Relaxed crystal structures

TiGe2 (Fddd), relaxed in PBEsol:
{"group": "Fddd", "origin": 2, "cell": {"a": 4.993, "b": 8.526, "c": 8.733}, "sites": [["Ti", "8a", 0.125, 0.125, 0.125], ["Ge", "16f", 0.125, 0.4567, 0.125]]}
